Relaxed structures: Immm Nb3B4(001) on R-3c Cr2O3(01-12)

5 cells of Nb3B4(001) on 2 of Cr2O3(01-12), with [120] along [20-2-1]; the film is strained by +3.8% and −1.4% in the plane and −0.5% along its normal. The learned potential PET-MAD placed the film on the substrate, for up to three pairs of terminations. DFT then relaxed up to 6 Å on each side of the interface, with the rest of the substrate held and the rest of the film rigid, and the same atoms of each slab alone.

The interface (40 B, 40 Cr, 30 Nb and 60 O atoms), relaxed in r2SCAN+rVV10:
170
Lattice="4.943 5.364 0 -4.943 5.364 0 0 0 44.8" pbc="T T F"
O 0.745 3.84 7.047
O -3.212 6.522 7.047
O 1.731 6.522 7.047
O 0.745 9.204 7.047
Cr 0.157 0.255 7.465
Cr -2.624 2.937 7.466
Cr 2.318 2.937 7.466
Cr 0.157 5.619 7.465
O -0.959 1.758 8.023
O -1.509 4.441 8.023
O 3.434 4.441 8.023
O -0.959 7.122 8.023
Cr -0.032 3.255 8.836
Cr -2.437 5.938 8.837
Cr 2.506 5.938 8.837
Cr -0.032 8.619 8.836
O 1.702 2.498 9.279
O -4.17 5.18 9.279
O 0.773 5.18 9.279
O 1.702 7.862 9.279
O -0.762 3.41 10.617
O -1.708 6.092 10.617
O 3.235 6.092 10.617
O -0.762 8.774 10.617
Cr 0.002 5.317 11.011
Cr -2.473 8 11.012
Cr 2.47 8 11.012
Cr 0.002 10.681 11.011
O 0.951 1.416 11.77
O -3.422 4.098 11.77
O 1.52 4.098 11.77
O 0.951 6.78 11.77
Cr 0 2.978 12.473
Cr -2.471 5.66 12.473
Cr 2.471 5.66 12.473
Cr 0 8.342 12.473
O -1.711 2.116 12.885
O -0.76 4.798 12.885
O 4.183 4.798 12.885
O -1.711 7.48 12.885
O 0.76 2.993 14.279
O -3.232 5.675 14.279
O 1.711 5.675 14.279
O 0.76 8.357 14.279
Cr 0 4.813 14.691
Cr -2.471 7.495 14.691
Cr 2.471 7.495 14.691
Cr 0 10.177 14.691
O -1.52 3.693 15.394
O -0.951 6.375 15.394
O 3.992 6.375 15.394
O -1.52 9.057 15.394
Cr 0 2.573 16.098
Cr -2.471 5.255 16.098
Cr 2.471 5.255 16.098
Cr 0 7.937 16.098
O 0.76 4.394 16.509
O -3.232 7.076 16.509
O 1.711 7.076 16.509
O 0.76 9.758 16.509
O -0.76 2.588 17.904
O -1.711 5.27 17.904
O 3.232 5.27 17.904
O -0.76 7.952 17.904
Cr 0 4.409 18.315
Cr -2.471 7.091 18.315
Cr 2.471 7.091 18.315
Cr 0 9.773 18.315
O 1.516 3.287 19.011
O -3.99 5.972 19.004
O 0.95 5.974 19.002
O 1.523 8.658 18.996
Cr 0.005 2.162 19.723
Cr -2.474 4.855 19.703
Cr 2.463 4.853 19.711
Cr 0.006 7.542 19.701
O -0.762 3.974 20.147
O -1.708 6.67 20.136
O -0.766 9.355 20.132
O 3.23 6.658 20.157
O 0.784 2.155 21.517
O -3.249 4.885 21.475
O 1.658 4.873 21.487
O 0.815 7.59 21.455
Cr 0.013 3.939 21.928
Cr -2.472 6.646 21.932
Cr 2.443 6.655 21.95
Cr 0.02 9.369 21.934
O -1.492 2.813 22.644
O -0.894 5.548 22.602
O -1.54 8.227 22.637
O 3.927 5.497 22.702
Cr -2.371 4.416 23.279
Cr 2.391 4.388 23.321
Cr -0.005 7.17 23.264
Cr -0.029 1.661 23.404
O 0.846 8.973 23.717
O 0.75 3.415 23.907
O -3.198 6.217 23.864
O 1.674 6.188 23.901
Nb 2.296 2.493 25.504
Nb -0.64 3.563 25.628
Nb -3.664 4.658 25.575
Nb 3.18 5.773 25.604
Nb 0.414 6.724 25.74
B 0.308 1.413 26.404
B -1.641 5.726 26.408
B 2.312 7.927 26.443
B -0.691 8.948 26.395
B 1.312 4.603 26.48
B -1.156 1.974 27.302
B 2.807 4.119 27.303
B -0.188 5.159 27.331
B -3.128 6.284 27.278
B 0.796 8.403 27.304
Nb 0.818 3.022 28.224
Nb -2.159 4.135 28.226
Nb 4.781 5.189 28.215
Nb 1.805 6.25 28.24
Nb -1.17 7.349 28.23
B -1.159 1.968 29.125
B 2.797 4.11 29.123
B -0.179 5.181 29.138
B -3.139 6.27 29.12
B 0.808 8.414 29.128
B 0.324 1.43 30.079
B 1.312 4.644 30.082
B -1.659 5.733 30.082
B 2.302 7.875 30.08
B -0.667 8.947 30.082
Nb 2.3 2.506 30.809
Nb -0.666 3.579 30.809
Nb -3.631 4.652 30.809
Nb 3.289 5.725 30.809
Nb 0.323 6.797 30.809
Nb 0.322 1.433 32.635
Nb 1.311 4.652 32.635
Nb -1.655 5.724 32.635
Nb 2.3 7.87 32.635
Nb -0.666 8.943 32.635
B 2.299 2.506 33.356
B -0.667 3.578 33.356
B -3.632 4.651 33.356
B 3.288 5.724 33.356
B 0.322 6.797 33.356
B 0.814 3.042 34.308
B -2.151 4.115 34.308
B 4.769 5.187 34.308
B 1.803 6.26 34.308
B -1.163 7.333 34.308
Nb -1.162 1.968 35.21
Nb 2.792 4.114 35.21
Nb -0.173 5.187 35.21
Nb -3.139 6.26 35.21
Nb 0.815 8.405 35.21
B 0.815 3.04 36.102
B -2.151 4.113 36.102
B 4.769 5.186 36.102
B 1.804 6.258 36.102
B -1.162 7.331 36.102
B 2.299 2.502 37.034
B -0.667 3.575 37.034
B -3.633 4.647 37.034
B 3.288 5.72 37.034
B 0.322 6.793 37.034
Nb 0.322 1.43 37.728
Nb 1.311 4.649 37.728
Nb -1.655 5.721 37.728
Nb 2.3 7.867 37.728
Nb -0.666 8.94 37.728

The strained slab of Immm Nb3B4(001) alone (40 B and 30 Nb atoms), relaxed in r2SCAN+rVV10:
70
Lattice="4.943 5.364 0 -4.943 5.364 0 0 0 25.6" pbc="T T F"
Nb 2.371 2.853 6.785
Nb -0.595 3.926 6.785
Nb -3.561 4.998 6.785
Nb 3.36 6.071 6.785
Nb 0.394 7.144 6.785
B 0.394 1.78 7.474
B -2.572 2.853 7.474
B 1.382 4.998 7.474
B -1.583 6.071 7.474
B -0.595 9.289 7.474
B -1.089 2.316 8.371
B 2.865 4.462 8.371
B -0.101 5.535 8.371
B -3.066 6.607 8.371
B 0.888 8.753 8.371
Nb -0.101 0.171 9.311
Nb 0.888 3.389 9.311
Nb -2.078 4.462 9.311
Nb 1.877 6.608 9.311
Nb -1.089 7.68 9.311
B -1.089 2.316 10.21
B 2.865 4.462 10.21
B -0.101 5.535 10.21
B -3.066 6.607 10.21
B 0.888 8.753 10.21
B 0.394 1.78 11.158
B -2.572 2.853 11.158
B 1.382 4.998 11.158
B -1.583 6.071 11.158
B -0.595 9.29 11.158
Nb 2.371 2.853 11.887
Nb -0.595 3.925 11.887
Nb -3.561 4.998 11.887
Nb 3.36 6.071 11.887
Nb 0.394 7.144 11.887
Nb 0.393 1.78 13.713
Nb -2.572 2.853 13.713
Nb 1.382 4.998 13.713
Nb -1.584 6.071 13.713
Nb -0.595 9.289 13.713
B 2.37 2.852 14.434
B -0.596 3.925 14.434
B -3.562 4.998 14.434
B 3.358 6.07 14.434
B 0.393 7.143 14.434
B -0.103 0.17 15.386
B 0.885 3.388 15.386
B -2.081 4.461 15.386
B 1.874 6.607 15.386
B -1.092 7.679 15.386
Nb -1.091 2.315 16.288
Nb 2.863 4.461 16.288
Nb -0.103 5.533 16.288
Nb -3.068 6.606 16.288
Nb 0.886 8.752 16.288
B -0.103 0.168 17.18
B 0.886 3.386 17.18
B -2.08 4.459 17.18
B 1.874 6.605 17.18
B -1.091 7.678 17.18
B 2.37 2.848 18.112
B -0.596 3.921 18.112
B -3.562 4.994 18.112
B 3.358 6.067 18.112
B 0.393 7.139 18.112
Nb 0.393 1.777 18.806
Nb -2.573 2.849 18.806
Nb 1.382 4.995 18.806
Nb -1.584 6.068 18.806
Nb -0.595 9.286 18.806
